Relaxed structures from a DFT study of an interstitial O2 molecule in amorphous In-Ga-Zn oxide (In:Ga:Zn = 5:1:3)

They can include metastable forms and reference structures, such as a clean host or a free molecule. Learned potentials proposed many of the starting structures, and made any amorphous part.

A periodic cell (Ga8In40O98Zn24, net moment 2 μB), relaxed in r2SCAN:
170
Lattice="12.9703 0 0 0 12.9703 0 0 0 12.9703" pbc="T T T"
Ga 4.869 8.327 0.04
O 11.71 9.63 0.033
In 3.693 5.045 0.127
O 7.704 1.008 0.212
O 10.847 3.484 0.235
O 3.386 2.888 0.258
O 3.516 9.517 0.304
O 12.784 12.152 0.548
O 5.466 12.069 0.67
In 6.197 2.87 0.758
Zn 0.84 0.728 0.893
In 9.197 2.288 0.87
O 9.186 11.296 0.883
O 0.968 7.798 0.967
O 5.599 4.943 1.212
O 9.685 8.037 1.198
In 7.407 12.275 1.4
O 0.76 2.612 1.513
In 7.274 6.26 1.531
O 5.821 7.841 1.584
In 11.038 12.218 1.595
O 12.261 5.685 1.704
Zn 12.113 3.699 1.813
O 9.242 5.479 1.808
In 12.759 9.395 1.83
O 10.475 1.138 1.974
O 2.508 0.437 2.161
O 3.035 4.981 2.199
Zn 3.057 9.38 2.185
O 5.106 1.858 2.287
In 2.892 2.701 2.307
O 7.773 2.998 2.312
In 9.209 9.716 2.31
O 1.449 10.392 2.4
In 4.427 12.551 2.365
In 1.24 6.361 2.576
In 10.623 6.847 2.785
O 7.333 10.498 2.835
O 11.107 10.534 2.868
O 2.941 7.593 3.072
O 7.922 0.225 3.221
In 4.714 6.023 3.166
Zn 5.864 9.21 3.151
O 4.345 10.519 3.234
O 12.411 7.905 3.35
In 1.364 12.115 3.415
O 11.061 3.442 3.49
O 12.426 12.884 3.497
In 8.945 4.334 3.598
O 6.976 5.732 3.6
Zn 11.15 1.531 3.779
In 6.72 1.843 3.798
O 9.166 8.241 3.769
O 0.864 4.872 4.011
O 5.26 12.932 4.257
O 2.912 2.747 4.382
O 5.316 7.805 4.441
Zn 12.006 4.743 4.65
O 10.213 5.778 4.631
In 7.757 11.756 4.658
O 8.278 2.992 4.983
In 11.544 11.69 5.029
Ga 2.286 4.374 5.066
O 3.782 5.506 5.073
In 3.195 7.81 5.139
Ga 12.747 8.477 5.108
O 0.199 10.284 5.099
O 2.614 12.312 5.062
Zn 6.963 6.955 5.157
O 0.119 2.392 5.336
O 0.858 1.434 5.411
Ga 9.486 8.942 5.407
O 9.623 10.814 5.424
In 4.598 11.141 5.353
In 3.876 1.195 5.454
O 10.787 0.743 5.554
O 1.124 7.371 5.592
O 6.565 10.371 5.604
O 5.752 2.263 5.651
O 11.109 8.306 6.038
O 3.155 9.763 6.052
O 8.124 0.062 6.334
Zn 9.325 1.91 6.279
Zn 6.965 3.775 6.266
O 8.111 8.093 6.388
O 12.192 5.296 6.512
In 1.562 11.205 6.547
O 6.535 5.606 6.636
In 10.488 6.427 6.805
O 1.811 4.393 6.883
O 12.687 12.113 6.944
O 5.025 12.533 6.973
O 2.891 1.219 7.222
O 3.331 7.201 7.159
Ga 7.084 9.53 7.187
In 6.53 0.992 7.28
In 4.504 5.563 7.299
Zn 11.786 0.986 7.372
Zn 9.277 11.917 7.381
O 7.849 2.585 7.562
In 1.28 6.436 7.572
O 10.649 2.703 7.723
In 12.455 3.797 7.913
Zn 2.594 2.93 7.984
O 4.475 3.663 8.003
O 9.245 5.385 8.051
In 3.361 9.091 8.097
O 5.533 9.4 8.068
O 8.533 10.313 8.08
O 0.403 1.995 8.187
O 1.179 8.528 8.199
O 2.686 11.267 8.362
O 10.597 12.712 8.528
In 7.364 6.139 8.575
In 3.894 0.1 8.699
Zn 12.241 11.541 8.725
O 11.002 7.556 8.843
In 9.045 3.379 9.085
O 12.797 5.474 9.116
O 5.369 6.673 9.09
O 5.825 1.107 9.268
In 9.643 9.071 9.312
O 2.491 5.631 9.398
O 7.829 7.927 9.539
O 7.158 4.304 9.728
In 5.238 3.154 9.834
In 12.912 8.472 9.811
Zn 5.587 8.605 9.818
O 11.543 10.074 9.774
O 3.069 1.828 9.867
Zn 10.999 5.987 9.928
O 0.578 12.176 10.111
Ga 10.324 0.468 10.23
In 0.812 1.375 10.16
O 8.832 1.524 10.22
O 3.615 9.124 10.152
Zn 3.995 6.287 10.393
In 2.428 10.887 10.466
O 10.194 4.39 10.606
Ga 1.132 5.295 10.59
O 11.741 1.476 10.671
O 0.485 3.501 10.876
O 3.996 12.211 10.944
In 7.115 0.775 11.093
O 0.626 7.068 11.159
O 4.856 4.673 11.284
O 7.189 11.708 11.293
Zn 11.567 3.201 11.394
O 0.996 9.742 11.356
Zn 7.669 8.095 11.5
O 9.284 9.204 11.454
O 10.452 12.119 11.486
Zn 6.784 4.926 11.558
O 6.009 9.095 11.748
In 12.367 11.197 11.677
O 5.571 2.031 11.787
In 3.637 1.202 11.864
Zn 5.429 11.087 11.904
Zn 8.896 11.1 11.877
O 10.961 6.669 11.977
O 1.593 1.109 12.123
O 3.788 7.014 12.252
Zn 2.068 8.313 12.332
O 7.769 6.418 12.402
O 1.615 5.133 12.515
O 7.942 3.713 12.64
In 9.587 5.139 12.621
Ga 10.496 8.359 12.571
Zn 1.355 3.18 12.665
Zn 12.896 6.412 12.915

A periodic cell (Ga8In40O98Zn24, net moment 2 μB), relaxed in HSE06:
170
Lattice="12.9703 0 0 0 12.9703 0 0 0 12.9703" pbc="T T T"
Ga 4.852 8.297 0.042
O 11.741 9.623 0.034
In 3.728 5.022 0.073
O 7.7 0.976 0.21
O 3.387 2.884 0.242
O 10.867 3.479 0.247
O 3.503 9.48 0.324
O 12.771 12.19 0.524
In 6.265 2.772 0.713
O 5.508 12.013 0.717
In 9.229 2.247 0.821
O 5.733 4.824 0.849
Zn 0.89 0.728 0.869
O 9.183 11.274 0.895
O 0.962 7.795 0.974
O 9.755 8.044 1.222
In 7.43 12.258 1.43
O 0.807 2.621 1.51
In 7.213 6.168 1.541
O 5.734 7.763 1.615
In 11.05 12.184 1.582
O 12.272 5.684 1.72
Zn 12.161 3.701 1.79
O 9.209 5.472 1.842
In 12.743 9.371 1.855
O 10.423 1.073 1.981
O 2.52 0.438 2.167
O 3.155 5.05 2.162
Zn 3.032 9.413 2.197
O 5.134 1.862 2.26
In 2.934 2.726 2.284
O 7.827 2.968 2.298
In 9.219 9.695 2.325
In 4.434 12.567 2.35
O 1.409 10.406 2.404
In 1.249 6.375 2.56
In 10.612 6.837 2.792
O 7.361 10.476 2.865
O 11.105 10.519 2.852
O 2.875 7.643 3.14
In 4.641 6.186 3.222
Zn 5.846 9.239 3.16
O 4.329 10.551 3.236
O 7.858 0.207 3.255
O 12.404 7.89 3.37
In 1.374 12.126 3.411
O 11.135 3.387 3.476
O 12.427 12.842 3.509
In 9.103 4.209 3.551
O 6.74 5.765 3.552
Zn 11.16 1.472 3.763
In 6.723 1.87 3.781
O 9.172 8.221 3.774
O 0.908 4.903 3.99
O 5.181 0.001 4.248
O 2.932 2.796 4.346
O 5.256 7.911 4.509
Zn 12.053 4.74 4.629
O 10.236 5.728 4.594
In 7.793 11.748 4.686
O 8.302 3.007 4.973
Ga 2.301 4.405 5.079
O 3.755 5.571 5.11
Zn 6.891 6.969 5.149
Ga 12.714 8.447 5.134
O 0.164 10.245 5.137
In 11.55 11.677 5.054
O 2.569 12.315 5.079
In 3.132 7.861 5.199
O 0.204 2.412 5.313
In 4.575 11.181 5.346
In 3.87 1.238 5.418
O 0.836 1.41 5.423
Ga 9.464 8.92 5.415
O 9.633 10.793 5.413
O 10.791 0.733 5.558
O 5.77 2.277 5.62
O 6.541 10.443 5.629
O 1.091 7.367 5.667
O 11.068 8.247 6.044
O 3.147 9.802 6.084
Zn 6.984 3.796 6.248
Zn 9.32 1.917 6.303
O 8.13 0.063 6.364
O 8.051 8.125 6.356
O 12.156 5.218 6.5
In 1.538 11.195 6.549
O 6.544 5.625 6.636
In 10.496 6.371 6.804
O 1.816 4.414 6.885
O 12.67 12.079 6.956
O 5.011 12.562 6.962
O 2.92 1.305 7.179
O 3.34 7.243 7.197
Ga 7.066 9.552 7.18
In 6.517 1.007 7.251
In 4.528 5.617 7.277
Zn 11.761 0.97 7.378
Zn 9.252 11.911 7.432
O 7.816 2.606 7.577
In 1.315 6.443 7.627
O 10.618 2.703 7.748
In 12.436 3.778 7.93
Zn 2.647 2.992 8
O 4.51 3.729 8.001
O 9.213 5.382 8.02
In 3.376 9.135 8.123
O 5.538 9.434 8.09
O 8.545 10.278 8.08
O 0.349 1.971 8.186
O 1.204 8.539 8.238
O 2.663 11.315 8.365
O 10.59 12.708 8.548
In 3.86 0.141 8.646
In 7.364 6.14 8.597
Zn 12.227 11.537 8.748
O 11.003 7.549 8.859
In 9.036 3.387 9.099
O 12.8 5.461 9.096
O 5.381 6.7 9.075
O 5.806 1.128 9.236
In 9.642 9.043 9.326
O 2.466 5.642 9.394
O 7.839 7.911 9.566
O 3.004 1.798 9.815
In 5.35 3.182 9.775
O 7.194 4.341 9.785
In 12.919 8.49 9.818
Zn 5.602 8.626 9.833
O 11.535 10.058 9.787
Zn 11.038 6 9.966
O 0.56 12.179 10.128
Ga 10.32 0.467 10.245
In 0.786 1.372 10.152
O 8.817 1.505 10.209
O 3.639 9.197 10.16
Zn 4.004 6.263 10.354
In 2.428 10.928 10.466
O 10.206 4.397 10.597
Ga 1.124 5.298 10.594
O 11.73 1.475 10.693
O 0.48 3.508 10.871
O 3.986 12.233 10.975
In 7.108 0.748 11.067
O 4.807 4.632 11.188
O 0.592 7.063 11.151
O 1.011 9.755 11.341
O 7.187 11.698 11.273
Zn 11.564 3.21 11.389
Zn 7.68 8.067 11.527
O 9.294 9.186 11.469
O 10.45 12.106 11.485
O 5.586 2.01 11.749
Zn 6.721 4.892 11.683
In 12.368 11.192 11.684
In 3.633 1.249 11.787
O 6.017 9.072 11.784
Zn 5.428 11.092 11.914
Zn 8.893 11.086 11.883
O 10.957 6.654 12.008
O 1.604 1.13 12.097
O 3.797 6.996 12.217
Zn 2.064 8.323 12.333
O 7.791 6.4 12.444
O 1.629 5.136 12.506
Zn 1.373 3.183 12.648
O 8.037 3.639 12.595
In 9.582 5.122 12.629
Ga 10.517 8.358 12.579
Zn 12.898 6.407 12.921

A periodic cell (Ga8In40O98Zn24, charge -1, net moment 1 μB), relaxed in r2SCAN:
170
Lattice="12.9703 0 0 0 12.9703 0 0 0 12.9703" pbc="T T T"
O 11.702 9.623 0.042
Ga 4.895 8.322 0.07
O 7.737 1.013 0.248
In 3.709 5.041 0.159
O 3.377 2.884 0.296
O 10.851 3.489 0.265
O 3.56 9.542 0.309
O 12.756 12.152 0.574
O 5.449 12.105 0.701
In 6.221 2.879 0.801
Zn 0.825 0.723 0.939
In 9.222 2.286 0.94
O 9.201 11.303 0.909
O 0.988 7.83 0.973
O 5.623 4.956 1.244
O 9.678 8.019 1.214
In 7.406 12.269 1.407
O 0.753 2.613 1.557
In 7.307 6.268 1.573
O 5.852 7.851 1.611
O 12.272 5.708 1.707
In 11.037 12.239 1.669
Zn 12.116 3.726 1.845
In 12.768 9.422 1.833
O 9.264 5.469 1.851
O 10.512 1.163 2.051
O 2.509 0.444 2.193
O 3.051 4.982 2.215
Zn 3.083 9.411 2.191
O 5.103 1.883 2.327
In 2.882 2.706 2.348
In 9.213 9.702 2.321
O 7.782 3.005 2.357
O 1.467 10.412 2.395
In 4.433 12.579 2.411
In 1.276 6.407 2.569
In 10.649 6.833 2.823
O 7.346 10.498 2.851
O 11.101 10.517 2.891
O 2.99 7.621 3.063
O 7.878 0.227 3.234
In 4.739 6.032 3.172
Zn 5.876 9.225 3.187
O 4.358 10.543 3.265
O 12.415 7.933 3.351
O 11.069 3.461 3.507
In 1.373 12.114 3.455
O 12.429 12.835 3.499
In 8.993 4.318 3.649
O 6.99 5.739 3.636
In 6.711 1.857 3.843
O 9.174 8.221 3.779
Zn 11.323 1.564 3.862
O 0.897 4.984 4.015
O 5.234 12.963 4.309
O 2.835 2.734 4.42
O 5.336 7.829 4.465
Zn 12.075 4.722 4.73
O 10.265 5.767 4.692
In 7.772 11.764 4.68
O 8.268 2.995 5.024
O 3.807 5.52 5.041
In 11.531 11.666 5.04
Ga 2.286 4.401 5.061
In 3.228 7.822 5.147
Ga 12.752 8.501 5.108
O 0.215 10.307 5.099
O 2.602 12.342 5.097
Zn 6.932 6.932 5.214
O 12.905 1.847 5.447
Ga 9.473 8.933 5.415
O 9.604 10.799 5.43
In 4.609 11.166 5.393
O 10.679 0.646 5.532
In 3.83 1.22 5.501
O 1.163 7.449 5.584
O 6.57 10.379 5.624
O 5.724 2.279 5.688
O 12.953 3.129 5.787
O 11.113 8.348 6.049
O 3.169 9.784 6.075
Zn 9.32 1.88 6.307
Zn 6.954 3.783 6.302
O 8.088 0.05 6.373
O 8.106 8.093 6.412
O 12.297 5.501 6.614
In 1.576 11.22 6.576
O 6.455 5.593 6.674
O 2.042 4.533 6.908
In 10.495 6.469 6.851
O 12.704 12.108 6.96
O 5.026 12.526 7.028
Zn 11.944 1.016 7.25
O 3.342 7.219 7.17
Ga 7.09 9.544 7.212
In 6.509 1.004 7.317
O 2.866 1.183 7.275
In 4.381 5.488 7.328
Zn 9.3 11.942 7.398
O 7.846 2.581 7.583
In 1.24 6.469 7.556
O 10.659 2.67 7.731
In 12.415 3.817 7.899
Zn 2.505 2.902 7.996
O 9.215 5.374 8.027
O 4.447 3.596 8.056
In 3.366 9.089 8.119
O 5.544 9.417 8.106
O 8.547 10.328 8.098
O 1.173 8.536 8.223
O 0.501 2.094 8.314
O 2.692 11.259 8.398
O 10.633 12.752 8.509
In 7.325 6.12 8.585
Zn 12.237 11.569 8.748
In 3.898 0.101 8.752
O 10.998 7.547 8.874
In 9.043 3.381 9.094
O 5.35 6.673 9.125
O 12.788 5.427 9.198
O 5.843 1.09 9.32
In 9.646 9.073 9.329
O 2.49 5.644 9.438
O 7.841 7.907 9.544
O 7.147 4.289 9.751
In 12.917 8.479 9.843
Zn 5.574 8.588 9.843
O 11.548 10.075 9.781
In 5.195 3.124 9.891
O 3.115 1.805 9.954
Zn 11.022 5.983 9.978
O 0.578 12.18 10.142
Ga 10.34 0.481 10.211
In 0.825 1.381 10.242
O 8.837 1.523 10.227
O 3.6 9.113 10.18
Zn 3.993 6.283 10.431
In 2.422 10.888 10.494
O 10.181 4.385 10.626
Ga 1.138 5.283 10.627
O 11.747 1.466 10.732
O 0.498 3.49 10.982
O 4 12.187 10.988
In 7.135 0.781 11.133
O 0.633 7.074 11.185
O 4.863 4.668 11.327
Zn 11.563 3.204 11.417
O 0.992 9.748 11.392
O 7.18 11.714 11.38
O 10.439 12.106 11.448
Zn 7.675 8.072 11.5
O 9.282 9.198 11.471
Zn 6.799 4.911 11.579
In 12.351 11.207 11.698
O 5.582 2.02 11.848
O 6.022 9.084 11.763
In 3.654 1.167 11.942
Zn 8.903 11.096 11.901
O 10.959 6.663 11.995
Zn 5.411 11.072 11.953
O 1.61 1.063 12.185
O 3.803 7.019 12.293
Zn 2.097 8.319 12.337
O 7.777 6.41 12.431
O 1.635 5.157 12.556
Ga 10.489 8.35 12.591
Zn 1.365 3.193 12.732
O 7.954 3.708 12.677
In 9.592 5.131 12.653
Zn 12.91 6.428 12.934

A periodic cell (Ga8In40O98Zn24, charge -1, net moment 1 μB), relaxed in HSE06:
170
Lattice="12.9703 0 0 0 12.9703 0 0 0 12.9703" pbc="T T T"
O 11.737 9.617 0.044
In 3.741 5.024 0.107
Ga 4.87 8.3 0.069
O 7.731 0.983 0.244
O 3.385 2.883 0.279
O 10.87 3.489 0.277
O 3.534 9.504 0.332
O 12.745 12.193 0.55
O 5.503 12.038 0.748
In 6.284 2.785 0.758
Zn 0.876 0.725 0.911
In 9.252 2.249 0.886
O 5.739 4.833 0.906
O 9.198 11.281 0.92
O 0.978 7.825 0.987
O 9.757 8.027 1.244
In 7.435 12.257 1.443
O 0.804 2.623 1.549
In 7.236 6.168 1.58
O 5.76 7.775 1.637
O 12.281 5.707 1.728
In 11.052 12.208 1.659
Zn 12.167 3.726 1.823
O 9.224 5.465 1.892
In 12.75 9.395 1.862
O 10.457 1.102 2.054
O 2.523 0.445 2.196
O 3.161 5.052 2.181
Zn 3.051 9.444 2.205
O 5.136 1.875 2.297
In 2.924 2.73 2.321
O 7.835 2.976 2.342
In 9.223 9.681 2.338
O 1.422 10.428 2.409
In 4.443 12.591 2.392
In 1.273 6.421 2.57
In 10.637 6.822 2.838
O 7.375 10.475 2.881
O 11.1 10.502 2.875
O 2.918 7.671 3.131
In 4.656 6.194 3.223
Zn 5.857 9.253 3.193
O 7.82 0.208 3.274
O 4.341 10.573 3.265
O 12.407 7.917 3.375
In 1.379 12.135 3.449
O 11.149 3.406 3.49
O 12.424 12.796 3.506
In 9.149 4.192 3.605
O 6.744 5.779 3.586
Zn 11.332 1.508 3.847
In 6.718 1.884 3.825
O 9.178 8.199 3.788
O 0.94 4.987 3.996
O 5.158 0.025 4.299
O 2.885 2.789 4.378
O 5.27 7.934 4.531
Zn 12.126 4.715 4.726
O 10.293 5.71 4.664
In 7.806 11.757 4.712
O 8.296 3.008 5.013
Ga 2.304 4.424 5.077
O 3.777 5.586 5.085
Ga 12.719 8.477 5.137
O 0.175 10.276 5.143
In 11.536 11.661 5.07
O 2.556 12.351 5.11
Zn 6.853 6.952 5.208
In 3.165 7.875 5.207
O 0.007 1.834 5.433
Ga 9.45 8.913 5.425
O 9.616 10.779 5.419
In 4.587 11.202 5.386
O 10.702 0.645 5.548
In 3.825 1.255 5.46
O 1.13 7.444 5.646
O 6.548 10.447 5.649
O 5.747 2.287 5.659
O 12.955 3.086 5.78
O 11.073 8.295 6.058
O 3.159 9.825 6.107
Zn 9.327 1.885 6.329
Zn 6.977 3.8 6.283
O 8.101 0.052 6.402
O 8.045 8.124 6.384
O 12.291 5.462 6.615
In 1.555 11.22 6.577
O 6.468 5.608 6.675
O 2.016 4.529 6.913
In 10.509 6.425 6.862
O 12.692 12.082 6.979
O 5.019 12.55 7.017
O 2.893 1.252 7.227
O 3.34 7.253 7.205
Ga 7.071 9.566 7.208
In 6.503 1.017 7.286
Zn 11.943 1.002 7.259
In 4.41 5.542 7.306
Zn 9.28 11.939 7.454
O 7.826 2.598 7.593
In 1.256 6.462 7.601
O 10.643 2.693 7.744
In 12.422 3.798 7.897
Zn 2.544 2.939 8.018
O 4.468 3.663 8.049
O 9.188 5.379 8.005
In 3.371 9.123 8.142
O 5.544 9.445 8.123
O 8.557 10.297 8.099
O 0.455 2.06 8.311
O 1.185 8.534 8.254
O 2.668 11.304 8.402
O 10.631 12.755 8.531
In 7.325 6.124 8.605
In 3.872 0.134 8.7
Zn 12.222 11.564 8.774
O 10.991 7.54 8.886
In 9.04 3.393 9.102
O 5.359 6.697 9.108
O 12.782 5.407 9.187
O 5.828 1.112 9.284
In 9.64 9.047 9.345
O 2.451 5.67 9.426
O 7.845 7.894 9.575
In 5.3 3.155 9.826
O 7.177 4.322 9.798
In 12.924 8.494 9.85
O 11.538 10.056 9.791
O 3.058 1.783 9.89
Zn 5.585 8.607 9.854
Zn 11.05 5.992 10.01
Ga 10.338 0.482 10.229
In 0.796 1.378 10.237
O 8.827 1.51 10.215
O 3.62 9.177 10.183
O 0.561 12.181 10.162
Zn 3.991 6.262 10.387
In 2.426 10.924 10.496
O 10.187 4.391 10.622
Ga 1.124 5.289 10.628
O 11.735 1.466 10.764
O 0.496 3.496 10.976
O 3.995 12.209 11.014
In 7.132 0.759 11.102
O 4.816 4.635 11.232
O 0.593 7.071 11.182
O 7.188 11.708 11.336
Zn 11.561 3.218 11.411
O 1.007 9.761 11.374
O 10.44 12.092 11.447
Zn 7.681 8.049 11.532
O 9.29 9.18 11.489
Zn 6.741 4.881 11.689
In 12.355 11.202 11.707
O 5.597 2.002 11.805
O 6.026 9.068 11.797
In 3.652 1.22 11.857
Zn 8.902 11.086 11.908
O 10.953 6.649 12.026
Zn 5.426 11.086 11.954
O 1.628 1.087 12.155
O 3.806 7.004 12.255
Zn 2.084 8.326 12.344
O 1.648 5.16 12.544
O 7.796 6.394 12.472
O 8.04 3.64 12.637
Ga 10.513 8.35 12.601
Zn 1.386 3.197 12.711
In 9.587 5.119 12.666
Zn 12.91 6.42 12.944

A periodic cell (Ga8In40O98Zn24, charge -2), relaxed in r2SCAN:
170
Lattice="12.9703 0 0 0 12.9703 0 0 0 12.9703" pbc="T T T"
Ga 4.865 8.43 0.054
O 11.651 9.653 0.084
O 10.821 3.547 0.19
In 3.693 5.087 0.217
O 3.432 9.516 0.339
O 12.738 12.189 0.521
O 3.674 2.884 0.573
O 5.554 11.688 0.705
In 9.199 2.278 0.799
Zn 0.85 0.704 0.899
O 9.102 11.297 0.901
In 6.07 2.99 0.958
O 0.87 7.855 0.977
O 5.631 5.15 1.199
O 9.546 8.091 1.227
O 0.643 2.644 1.464
In 7.307 6.471 1.55
O 6.003 8.115 1.489
In 10.93 12.262 1.487
In 7.363 12.464 1.481
O 12.22 5.731 1.706
Zn 11.998 3.752 1.8
O 9.236 5.535 1.785
O 5.89 1.115 1.931
O 10.614 1.229 1.896
In 12.729 9.492 1.888
O 2.566 0.492 2.141
Zn 2.992 9.468 2.227
O 7.896 2.963 2.291
O 2.962 5.086 2.256
In 4.489 12.483 2.325
In 9.134 9.791 2.355
O 1.409 10.555 2.354
In 2.522 2.849 2.453
In 1.186 6.445 2.614
In 10.578 6.899 2.797
O 11.062 10.651 2.871
O 7.295 10.555 2.95
O 2.68 7.798 3.155
Zn 5.813 9.221 3.158
O 8.189 0.205 3.343
O 5.485 3.465 3.283
O 4.31 10.526 3.307
In 4.852 5.564 3.368
O 12.35 7.971 3.374
O 11.045 3.455 3.502
In 1.427 12.24 3.453
O 12.493 12.96 3.549
In 8.914 4.354 3.57
O 7.12 5.793 3.608
O 4.245 2.805 3.654
Zn 11.221 1.548 3.753
In 6.842 1.778 3.842
O 9.186 8.309 3.805
O 0.767 4.94 4.019
O 5.229 12.95 4.306
O 5.26 7.631 4.358
O 2.064 2.525 4.588
O 10.176 5.809 4.621
Zn 11.933 4.734 4.673
In 7.786 11.734 4.723
O 8.312 3.021 5.01
In 11.562 11.731 4.997
In 3.189 7.787 5.122
Ga 12.733 8.477 5.146
O 0.18 10.278 5.121
O 2.614 12.372 5.127
Ga 2.062 4.298 5.165
O 3.646 5.349 5.167
Zn 6.969 6.979 5.173
In 3.807 1.388 5.299
In 4.605 11.225 5.438
Ga 9.498 8.969 5.459
O 9.677 10.829 5.5
O 10.858 0.815 5.563
O 6.556 10.329 5.618
O 1.088 7.363 5.657
O 5.817 2.163 5.76
O 11.102 8.298 6.087
O 3.16 9.776 6.056
Zn 9.35 1.911 6.292
Zn 6.951 3.73 6.284
O 8.175 0.056 6.386
O 8.113 8.091 6.406
O 12.113 5.272 6.518
In 1.564 11.205 6.544
O 6.505 5.583 6.639
In 10.439 6.421 6.793
O 1.659 4.38 7
O 12.713 12.134 6.953
O 3.328 7.219 7.149
O 3.132 1.22 7.211
Ga 7.077 9.543 7.215
O 5.201 12.289 7.22
In 6.536 0.933 7.322
Zn 11.868 1.018 7.328
In 4.477 5.566 7.325
Zn 9.328 11.921 7.433
O 7.88 2.564 7.58
In 1.276 6.483 7.622
O 10.717 2.717 7.761
In 12.521 3.816 7.931
Zn 2.567 2.854 7.976
O 4.388 3.703 8.076
O 9.216 5.399 8.061
In 3.347 9.12 8.092
O 5.524 9.289 8.052
O 8.539 10.314 8.088
O 0.492 1.99 8.187
O 1.167 8.563 8.236
O 2.653 11.279 8.39
O 10.655 12.742 8.548
In 7.334 6.133 8.595
In 3.953 0.072 8.749
Zn 12.287 11.578 8.744
O 10.991 7.593 8.884
In 9.056 3.399 9.068
O 12.78 5.528 9.123
O 5.346 6.643 9.13
O 5.843 1.172 9.308
O 2.468 5.74 9.431
In 9.631 9.101 9.357
O 7.842 7.916 9.54
O 7.143 4.312 9.758
In 12.894 8.475 9.841
Zn 5.547 8.582 9.823
O 11.556 10.105 9.78
O 3.071 1.81 9.916
In 5.236 3.168 9.859
Zn 10.97 6.017 9.937
O 3.588 9.137 10.147
In 0.854 1.387 10.192
O 8.896 1.566 10.185
O 0.603 12.203 10.175
Ga 10.36 0.483 10.254
Zn 3.984 6.299 10.461
In 2.432 10.894 10.504
O 10.166 4.428 10.606
Ga 1.118 5.332 10.606
O 11.79 1.468 10.737
O 0.445 3.547 10.833
O 7.185 11.733 11.033
O 3.976 12.253 10.989
In 7.17 0.826 11.07
O 0.572 7.062 11.218
O 4.796 4.653 11.329
Zn 11.53 3.223 11.358
O 0.976 9.74 11.373
Zn 7.637 8.124 11.494
O 9.225 9.282 11.471
O 10.445 12.112 11.493
Zn 6.726 4.911 11.615
O 5.973 9.117 11.684
In 12.339 11.177 11.684
Zn 5.514 11.14 11.827
O 5.641 2.038 11.863
Zn 8.797 11.222 11.912
In 3.7 1.289 11.957
O 10.875 6.738 12.004
O 1.648 1.284 12.199
O 3.801 7.053 12.304
O 7.738 6.437 12.379
Zn 2.04 8.326 12.401
O 1.673 5.095 12.502
Zn 1.267 3.227 12.646
In 9.511 5.158 12.615
Ga 10.393 8.424 12.616
O 7.869 3.694 12.67
O 8.143 0.734 12.947
Zn 12.765 6.51 12.942
